Relaxed structures from a DFT study of Al on C's site in SiC (P63mc)

They can include metastable forms and reference structures, such as a clean host or a free molecule. Learned potentials proposed many of the starting structures, and made any amorphous part.

A periodic cell (AlC47Si48, charge +3, net moment 2 μB), relaxed in DD-RSH-CAM:
96
Lattice="0 0 10.0772 9.2335 5.3309 0 0 10.6619 0" pbc="T T T"
Si 6.136 5.319 0.005
Si 0 5.354 0.004
Si 3.098 10.65 0.004
C 1.548 2.67 1.923
C 4.622 2.668 1.873
C 0 5.339 1.884
C 3.083 5.334 1.873
C 6.148 5.326 1.886
C 1.539 7.991 1.873
C 4.612 7.999 1.874
C 7.686 8.001 1.926
C 0 10.652 1.926
C 3.085 10.658 1.884
C 6.151 10.664 1.873
C 7.695 13.322 1.874
Si 0 1.777 2.345
Si 4.609 4.438 2.511
Si 1.545 4.479 2.496
Si 3.077 7.108 2.504
Si 6.12 7.095 2.499
Si 1.567 9.749 2.497
Si 4.622 9.769 2.511
Si 7.687 9.81 2.497
Si 3.112 12.425 2.496
Si 6.155 12.438 2.504
Si 9.232 12.446 2.511
Si 7.665 15.08 2.499
C 4.619 4.444 4.409
C 1.568 4.522 4.383
C -0.001 7.106 4.409
C 3.078 7.11 4.4
C 6.073 7.095 4.386
C 1.595 9.707 4.384
C 4.615 9.774 4.409
C 7.665 9.854 4.384
C 3.162 12.423 4.383
C 6.157 12.437 4.4
C 7.642 15.039 4.386
Si 1.812 2.823 4.967
Si 0 5.342 5.035
Si 6.148 5.326 5.036
Si 3.112 5.367 5.034
Si 1.552 7.948 5.036
Si 4.568 8.009 5.035
Si 7.424 8.155 4.973
Si 0.003 10.348 4.972
Si 3.088 10.656 5.034
Si 6.12 10.697 5.036
Si 4.665 13.339 5.035
Si 7.681 13.279 5.035
Al 9.232 7.107 5.857
C 0 0.018 6.928
C 1.521 2.655 6.924
C 0 5.349 6.92
C 3.072 5.33 6.919
C 6.14 5.322 6.921
C 1.541 8.002 6.92
C 4.62 7.991 6.92
C 7.711 7.987 6.928
C 3.094 10.652 6.92
C 6.162 10.66 6.921
C 4.613 13.322 6.92
C 7.692 13.332 6.92
Si 0 3.642 7.623
Si 3.103 3.568 7.564
Si 1.545 6.23 7.561
Si 4.607 6.219 7.562
Si 7.619 6.175 7.624
Si 0.001 8.857 7.566
Si 3.085 8.876 7.561
Si 6.133 8.898 7.566
Si 1.616 11.506 7.623
Si 4.629 11.55 7.561
Si 7.69 11.56 7.561
Si 6.151 14.206 7.562
C 6.157 3.555 9.447
C 1.54 6.22 9.446
C 4.619 6.22 9.447
C 3.079 8.886 9.446
C 4.618 11.551 9.446
C 7.696 11.55 9.446
C 0.002 3.558 9.48
C 3.078 3.554 9.453
C 7.693 6.218 9.48
C 0.001 8.886 9.454
C 6.157 8.885 9.455
C 1.543 11.549 9.48
Si 1.549 2.672 10.071
Si 3.079 5.339 10.069
Si 1.545 7.992 10.069
Si 4.61 7.993 10.07
Si 7.685 8.002 10.072
Si 0 10.65 10.072
Si 6.155 10.669 10.07
Si 4.624 13.324 10.069
Si 7.689 13.323 10.07

A periodic cell (AlC47Si48, charge +2, net moment 3 μB), relaxed in DD-RSH-CAM:
96
Lattice="0 0 10.0772 9.2335 5.3309 0 0 10.6619 0" pbc="T T T"
Si 0.001 5.331 -0.001
Si 3.089 5.342 0.003
Si 6.156 5.33 -0.001
Si 1.545 7.982 0.003
Si 4.603 8 0.003
Si 6.146 10.673 0.003
Si 4.633 13.33 0.003
Si 7.691 13.313 0.003
C 1.58 2.688 1.83
C 7.654 8.019 1.828
C 0 10.613 1.829
C 4.625 2.669 1.887
C 0.001 5.326 1.893
C 3.086 5.335 1.887
C 6.16 5.332 1.894
C 1.539 7.987 1.886
C 4.61 8.001 1.887
C 3.075 10.663 1.893
C 6.148 10.665 1.886
C 7.695 13.318 1.887
Si 9.232 7.106 2.104
Si 4.619 4.443 2.516
Si 1.549 4.455 2.5
Si -0.001 7.104 2.516
Si 3.077 7.108 2.511
Si 6.138 7.11 2.501
Si 1.545 9.757 2.5
Si 4.614 9.774 2.516
Si 7.683 9.786 2.5
Si 3.094 12.44 2.5
Si 6.155 12.437 2.511
Si 7.688 15.088 2.501
Al 0.002 1.777 4.401
C 4.624 4.446 4.412
C 1.567 4.496 4.404
C 0 7.1 4.412
C 3.078 7.11 4.403
C 6.095 7.106 4.405
C 1.575 9.72 4.403
C 4.611 9.776 4.412
C 7.667 9.83 4.404
C 3.139 12.434 4.404
C 6.157 12.436 4.403
C 7.663 15.052 4.405
Si 0.001 5.337 5.047
Si 6.151 5.328 5.048
Si 3.116 5.367 5.042
Si 1.551 7.944 5.043
Si 4.566 8.011 5.041
Si 3.085 10.658 5.047
Si 6.117 10.698 5.042
Si 4.667 13.341 5.042
Si 7.683 13.275 5.041
Si 1.861 2.85 5.177
Si 7.378 8.181 5.174
Si 0.003 10.294 5.174
C 0.001 5.332 6.924
C 3.088 5.337 6.925
C 6.155 5.329 6.925
C 1.541 7.985 6.925
C 4.608 8.001 6.925
C 3.08 10.661 6.924
C 6.148 10.667 6.925
C 4.628 13.331 6.925
C 7.695 13.316 6.925
C 1.57 2.682 6.99
C 7.667 8.013 6.989
C 0.001 10.628 6.989
Si 0.002 3.575 7.563
Si 3.128 3.582 7.594
Si 1.546 6.213 7.565
Si 4.621 6.228 7.565
Si 7.678 6.209 7.563
Si 0.002 8.83 7.592
Si 3.071 8.883 7.565
Si 6.111 8.912 7.592
Si 1.56 11.539 7.563
Si 7.691 11.543 7.565
Si 4.616 11.558 7.565
Si 6.166 14.213 7.565
C 0.002 3.556 9.446
C 7.695 6.219 9.445
C 1.543 11.55 9.446
C 3.112 3.573 9.458
C 1.544 6.211 9.454
C 4.625 6.227 9.455
C 0.002 8.847 9.457
C 3.071 8.887 9.454
C 6.125 8.904 9.457
C 7.694 11.541 9.454
C 4.613 11.558 9.454
C 6.167 14.217 9.455
Si 1.57 2.682 10.015
Si 7.665 8.013 10.014
Si 0.001 10.627 10.014
Si 3.079 10.661 10.076

A periodic cell (AlC47Si48, charge +1, net moment 2 μB), relaxed in DD-RSH-CAM:
96
Lattice="0 0 10.0772 9.2335 5.3309 0 0 10.6619 0" pbc="T T T"
Si 0.001 5.326 0
Si 3.092 5.34 0.003
Si 6.161 5.333 0.001
Si 1.541 7.98 0.005
Si 4.604 8.003 0.005
Si 3.075 10.664 0
Si 6.144 10.671 0.004
Si 4.632 13.334 0.003
Si 7.695 13.311 0.005
C 1.598 2.699 1.789
C 7.643 8.027 1.793
C 0.002 10.601 1.794
C 0.001 5.323 1.893
C 3.088 5.337 1.888
C 6.163 5.335 1.895
C 1.54 7.986 1.889
C 4.61 8.002 1.889
C 3.072 10.665 1.893
C 6.148 10.667 1.889
C 4.628 13.332 1.888
C 7.696 13.318 1.89
Si 0.006 1.781 2.155
Si 3.081 1.788 2.494
Si 1.551 4.439 2.495
Si 4.623 4.445 2.514
Si 0 7.1 2.515
Si 3.078 7.109 2.513
Si 6.154 7.119 2.498
Si 1.53 9.765 2.498
Si 4.611 9.776 2.515
Si 7.684 9.769 2.498
Si 6.157 12.438 2.513
Si 7.704 15.097 2.499
C 4.624 4.446 4.411
C 1.564 4.485 4.404
C -0.001 7.098 4.412
C 3.077 7.111 4.405
C 6.104 7.108 4.407
Al 9.23 7.105 4.358
C 1.566 9.728 4.406
C 4.609 9.777 4.412
C 7.668 9.818 4.406
C 3.129 12.437 4.403
C 6.158 12.435 4.405
C 7.67 15.059 4.408
Si -0.001 5.331 5.042
Si 6.156 5.33 5.043
Si 3.111 5.362 5.038
Si 1.547 7.952 5.04
Si 4.574 8.009 5.038
Si 3.078 10.66 5.042
Si 6.122 10.69 5.039
Si 4.66 13.339 5.038
Si 7.685 13.283 5.038
Si 1.831 2.832 5.192
Si 7.411 8.159 5.199
Si 0.001 10.335 5.199
C 0.001 5.329 6.922
C 3.088 5.337 6.921
C 6.156 5.33 6.923
C 1.54 7.983 6.924
C 4.606 8.001 6.923
C 3.077 10.662 6.922
C 6.145 10.668 6.923
C 4.628 13.331 6.921
C 7.694 13.314 6.923
C 1.578 2.687 7.008
C 7.652 8.019 7.018
C 0 10.611 7.018
Si 0 3.571 7.569
Si 3.13 3.583 7.593
Si 1.546 6.211 7.563
Si 4.622 6.229 7.563
Si 7.68 6.21 7.572
Si 0.001 8.826 7.598
Si 3.069 8.883 7.563
Si 6.107 8.913 7.598
Si 1.555 11.539 7.569
Si 7.689 11.542 7.563
Si 4.614 11.559 7.563
Si 6.167 14.214 7.563
C 0.003 3.557 9.444
C 3.123 3.579 9.448
C 7.694 6.218 9.446
C 1.544 11.549 9.444
C 1.546 6.208 9.454
C 4.626 6.23 9.454
C 0.003 8.835 9.453
C 3.068 8.886 9.455
C 6.115 8.91 9.452
C 7.692 11.539 9.454
C 4.612 11.56 9.454
C 6.17 14.217 9.455
Si 1.576 2.686 10.014
Si 7.661 8.017 10.017
Si 0.001 10.621 10.017

A periodic cell (AlC47Si48, charge -1), relaxed in DD-RSH-CAM:
96
Lattice="0 0 10.0772 9.2335 5.3309 0 0 10.6619 0" pbc="T T T"
Si 4.632 2.676 0.006
Si 0.001 5.32 0.002
Si 3.095 5.337 0.006
Si 6.166 5.336 0.002
Si 1.538 7.978 0.006
Si 4.604 8.007 0.006
Si 3.069 10.667 0.002
Si 6.14 10.669 0.006
Si 7.698 13.31 0.006
C 1.592 2.695 1.798
C 7.641 8.027 1.795
C 0 10.599 1.795
C 0 5.32 1.893
C 3.089 5.337 1.888
C 6.164 5.335 1.893
C 1.54 7.981 1.887
C 4.605 8.002 1.887
C 3.069 10.666 1.893
C 6.144 10.669 1.888
C 4.629 13.333 1.888
C 7.694 13.314 1.887
Si 9.23 7.106 2.212
Si 3.08 1.789 2.514
Si 1.552 4.437 2.514
Si 4.624 4.446 2.522
Si -0.001 7.097 2.522
Si 3.077 7.106 2.527
Si 6.151 7.121 2.514
Si 1.528 9.761 2.514
Si 4.607 9.777 2.522
Si 7.679 9.769 2.514
Si 6.155 12.439 2.527
Si 7.704 15.093 2.514
Al 0.001 1.777 4.417
C 4.629 4.449 4.414
C 1.592 4.522 4.408
C 0 7.093 4.414
C 3.08 7.106 4.412
C 6.061 7.116 4.408
C 1.585 9.68 4.407
C 4.605 9.78 4.414
C 7.637 9.858 4.407
C 3.176 12.443 4.408
C 6.157 12.44 4.412
C 7.655 15.018 4.408
Si 0 5.317 5.028
Si 6.17 5.338 5.028
Si 3.112 5.364 5.033
Si 1.553 7.946 5.033
Si 4.573 8.009 5.033
Si 3.067 10.667 5.028
Si 6.12 10.697 5.033
Si 4.664 13.34 5.033
Si 7.684 13.283 5.032
Si 1.78 2.802 5.145
Si 7.459 8.137 5.144
Si 0.006 10.386 5.144
C 0.001 5.325 6.919
C 3.094 5.339 6.925
C 6.161 5.333 6.919
C 1.54 7.977 6.925
C 4.603 8.005 6.926
C 3.074 10.664 6.919
C 6.141 10.671 6.925
C 4.634 13.336 6.925
C 7.696 13.31 6.925
C 1.595 2.696 7.018
C 7.641 8.028 7.018
C 0.001 10.598 7.017
Si 0.003 3.556 7.554
Si 3.122 3.578 7.587
Si 1.548 6.207 7.557
Si 4.625 6.231 7.557
Si 7.695 6.218 7.553
Si 0.002 8.837 7.587
Si 3.066 8.884 7.557
Si 6.116 8.909 7.587
Si 1.543 11.549 7.554
Si 7.69 11.538 7.557
Si 4.611 11.562 7.557
Si 6.171 14.216 7.557
C 0.002 3.557 9.442
C 7.695 6.219 9.441
C 1.543 11.549 9.442
C 3.127 3.581 9.453
C 1.547 6.205 9.454
C 4.629 6.232 9.454
C 0.003 8.831 9.452
C 3.065 8.887 9.454
C 6.111 8.913 9.452
C 7.691 11.537 9.454
C 4.609 11.563 9.454
C 6.173 14.219 9.454
Si 1.574 2.684 10.025
Si 7.662 8.016 10.024
Si 0.001 10.622 10.024

A periodic cell (AlC47Si48, net moment 1 μB), relaxed in DD-RSH-CAM:
96
Lattice="0 0 10.0772 9.2335 5.3309 0 0 10.6619 0" pbc="T T T"
Si 0.003 5.323 0.001
Si 3.096 5.34 0.006
Si 6.163 5.334 0.002
Si 1.541 7.981 0.006
Si 4.606 8.006 0.003
Si 3.073 10.667 0.001
Si 6.145 10.669 0.004
Si 4.635 13.337 0.007
Si 7.698 13.311 0.004
C 1.595 2.698 1.794
C 7.64 8.024 1.792
C 9.23 15.931 1.793
C 0.001 5.321 1.893
C 3.09 5.34 1.889
C 6.162 5.334 1.893
C 1.539 7.987 1.89
C 4.607 8.003 1.886
C 3.07 10.666 1.893
C 6.148 10.665 1.889
C 4.631 13.331 1.889
C 7.695 13.314 1.886
Si 0 1.777 2.18
Si 3.083 1.79 2.509
Si 1.554 4.441 2.509
Si 4.622 4.445 2.519
Si 3.077 7.111 2.52
Si 6.15 7.117 2.503
Si 1.524 9.769 2.504
Si 4.608 9.777 2.518
Si 7.685 9.762 2.502
Si 6.157 12.435 2.52
Si 9.232 12.429 2.519
Si 7.699 15.092 2.505
Al 0.035 1.789 4.383
C 4.621 4.445 4.413
C 1.594 4.529 4.407
C 3.075 7.127 4.408
C 6.067 7.103 4.405
C 1.544 9.741 4.409
C 4.603 9.778 4.413
C 7.672 9.794 4.408
C 3.168 12.445 4.407
C 6.163 12.42 4.408
C 9.23 12.425 4.413
C 7.639 15.017 4.405
Si 0.011 5.319 5.035
Si 6.15 5.324 5.035
Si 3.109 5.374 5.035
Si 1.538 7.966 5.037
Si 4.566 8.014 5.037
Si 3.068 10.676 5.035
Si 6.127 10.676 5.037
Si 4.663 13.332 5.035
Si 7.681 13.271 5.037
Si 1.795 2.825 5.162
Si 7.415 8.105 5.177
Si 9.177 15.701 5.175
C 0.004 5.327 6.921
C 3.095 5.343 6.924
C 6.158 5.33 6.921
C 1.541 7.984 6.923
C 4.607 8.005 6.925
C 3.076 10.665 6.921
C 6.147 10.666 6.923
C 4.636 13.333 6.924
C 7.697 13.311 6.925
C 1.601 2.7 7.023
C 7.654 8.015 7.011
C 9.23 15.94 7.015
Si 0.013 3.562 7.561
Si 3.129 3.582 7.592
Si 1.55 6.21 7.559
Si 4.624 6.231 7.561
Si 7.686 6.21 7.567
Si 0.003 8.833 7.592
Si 3.068 8.887 7.56
Si 6.115 8.911 7.591
Si 7.693 11.539 7.56
Si 1.551 11.553 7.559
Si 4.615 11.561 7.559
Si 6.17 14.213 7.561
C 0.004 3.557 9.443
C 7.694 6.217 9.445
C 6.118 8.91 9.449
C 1.544 11.55 9.443
C 3.131 3.583 9.454
C 1.548 6.208 9.455
C 4.63 6.232 9.454
C 0.004 8.835 9.451
C 3.068 8.888 9.454
C 7.694 11.538 9.454
C 4.613 11.561 9.454
C 6.174 14.218 9.454
Si 1.58 2.688 10.02
Si 7.664 8.015 10.019
Si 0.002 10.623 10.02

A periodic cell (AlC47Si48, charge +3), relaxed in DD-RSH-CAM:
96
Lattice="0 0 10.0772 9.2335 5.3309 0 0 10.6619 0" pbc="T T T"
Si 0.01 0.01 0.03
Si 6.14 5.322 0.01
Si 0.003 5.359 0.002
Si 1.551 7.999 0.002
Si 7.709 8 0.029
Si 3.104 10.65 0.002
Si 6.165 10.67 0.001
C 1.62 2.713 1.846
C 0.004 5.349 1.879
C 6.163 5.335 1.888
C 3.108 5.356 1.853
C 1.549 8.007 1.886
C 4.634 8.006 1.877
C 3.096 10.657 1.879
C 6.169 10.665 1.885
C 4.653 13.341 1.854
C 7.71 13.338 1.878
C 0.021 0.037 1.956
C 7.736 7.997 1.954
Si 0.121 1.85 2.481
Si 4.622 4.446 2.502
Si 7.687 4.441 2.503
Si 1.569 4.509 2.455
Si 0.007 7.122 2.511
Si 3.091 7.124 2.499
Si 6.151 7.102 2.5
Si 1.559 9.774 2.508
Si 4.631 9.773 2.511
Si 7.705 9.791 2.506
Si 3.149 12.434 2.456
Si 6.175 12.442 2.499
C 1.567 4.534 4.348
C 3.164 12.419 4.349
C 4.602 4.434 4.4
C 3.055 7.125 4.396
C 6.038 7.068 4.388
C 1.531 9.777 4.404
C 4.601 9.766 4.411
C 7.693 9.764 4.403
C 6.154 12.408 4.396
C 9.218 12.43 4.411
C 7.6 15.017 4.389
Si 1.677 2.752 4.685
Si 0.006 5.327 5.03
Si 6.118 5.308 5.038
Si 3.092 5.361 5.018
Si 1.523 7.967 5.043
Si 4.545 8.007 5.04
Si 7.356 8.083 5.046
Si 3.075 10.67 5.03
Si 6.12 10.664 5.042
Si 4.646 13.324 5.019
Si 7.665 13.259 5.04
Si 9.137 15.659 5.048
Al 9.218 7.093 5.973
C 1.488 2.635 6.87
C -0.001 5.349 6.917
C 3.063 5.331 6.9
C 6.131 5.316 6.923
C 1.534 8.005 6.926
C 4.615 7.99 6.925
C 3.094 10.651 6.917
C 6.162 10.651 6.925
C 4.609 13.313 6.9
C 7.688 13.327 6.926
C 9.224 5.326 6.96
C 7.691 7.987 6.953
Si 3.087 3.558 7.507
Si 1.543 6.229 7.559
Si 4.598 6.214 7.559
Si 3.081 8.875 7.564
Si 6.121 8.9 7.592
Si 9.232 8.981 7.628
Si 1.622 11.497 7.63
Si 4.628 11.547 7.558
Si 7.689 11.557 7.564
Si 6.142 14.2 7.559
Si 9.23 14.176 7.595
Si 7.6 6.161 7.658
C 3.088 3.559 9.399
C 6.166 3.559 9.441
C 1.544 6.227 9.444
C 4.626 6.225 9.441
C 3.086 8.886 9.447
C 4.627 11.55 9.444
C 7.7 11.555 9.447
C 0.011 3.562 9.477
C 7.697 6.22 9.5
C 0.007 8.897 9.476
C 6.172 8.883 9.473
C 1.552 11.555 9.479
Si 1.575 2.686 10.049
Si 3.088 5.341 10.047
Si 4.63 13.331 10.047
Si 4.62 7.995 10.074
Si 7.695 13.329 10.076

A periodic cell (AlC47Si48, charge +2, net moment 1 μB), relaxed in DD-RSH-CAM:
96
Lattice="0 0 10.0772 9.2335 5.3309 0 0 10.6619 0" pbc="T T T"
Si 6.16 5.326 -0.001
Si 1.546 7.979 0.003
Si 4.607 7.997 0.001
Si 6.15 10.666 0.003
Si 7.696 13.307 0.001
C 1.609 2.701 1.781
C 7.657 8.016 1.802
C 0.001 10.607 1.799
C 0.005 5.32 1.89
C 3.094 5.338 1.882
C 6.164 5.329 1.892
C 1.542 7.988 1.89
C 4.617 7.998 1.886
C 3.076 10.662 1.89
C 6.156 10.658 1.889
C 4.635 13.328 1.883
C 7.7 13.314 1.885
Si 0.03 1.786 2.132
Si 3.092 1.785 2.482
Si 1.559 4.445 2.483
Si 4.624 4.441 2.508
Si 0.003 7.098 2.509
Si 3.083 7.111 2.503
Si 6.156 7.109 2.49
Si 1.53 9.77 2.488
Si 4.614 9.772 2.509
Si 7.694 9.759 2.489
Si 6.163 12.43 2.503
Si 7.7 15.09 2.49
Al 0.045 1.761 4.348
C 4.618 4.439 4.406
C 1.573 4.5 4.393
C 3.075 7.129 4.397
C 6.109 7.09 4.402
C 1.527 9.786 4.402
C 4.604 9.77 4.408
C 7.706 9.752 4.403
C 3.129 12.435 4.394
C 6.164 12.408 4.397
C 9.229 12.424 4.408
C 7.646 15.041 4.401
Si 0.011 5.325 5.046
Si 6.14 5.313 5.046
Si 3.113 5.373 5.035
Si 1.532 7.96 5.043
Si 4.568 8.011 5.041
Si 3.076 10.666 5.046
Si 6.122 10.665 5.044
Si 4.665 13.329 5.035
Si 7.679 13.261 5.039
Si 1.868 2.868 5.181
Si 7.368 8.129 5.226
Si 9.169 15.62 5.225
C 0.003 5.326 6.921
C 3.089 5.337 6.915
C 6.154 5.323 6.922
C 1.54 7.985 6.921
C 4.609 7.996 6.922
C 3.079 10.657 6.92
C 6.151 10.657 6.921
C 4.631 13.324 6.915
C 7.695 13.308 6.921
C 1.571 2.679 6.986
C 7.663 8.003 7.015
C 9.227 15.946 7.016
Si 0.006 3.571 7.568
Si 3.136 3.581 7.585
Si 1.548 6.209 7.562
Si 4.622 6.223 7.563
Si 7.672 6.198 7.583
Si 0.001 8.816 7.603
Si 3.071 8.88 7.563
Si 6.106 8.909 7.602
Si 1.56 11.536 7.565
Si 7.693 11.536 7.564
Si 4.617 11.553 7.562
Si 6.167 14.206 7.563
C 0.007 3.552 9.441
C 3.125 3.575 9.439
C 7.694 6.212 9.449
C 1.546 11.547 9.439
C 1.548 6.207 9.451
C 4.629 6.225 9.451
C 0.005 8.836 9.454
C 3.072 8.883 9.452
C 6.125 8.902 9.454
C 7.696 11.535 9.452
C 4.617 11.553 9.451
C 6.173 14.213 9.451
Si 1.584 2.685 10.004
Si 7.668 8.008 10.015
Si 0.002 10.621 10.013
Si 0.005 5.324 10.073
Si 3.095 5.338 10.074
Si 3.079 10.659 10.072
Si 4.637 13.328 10.074
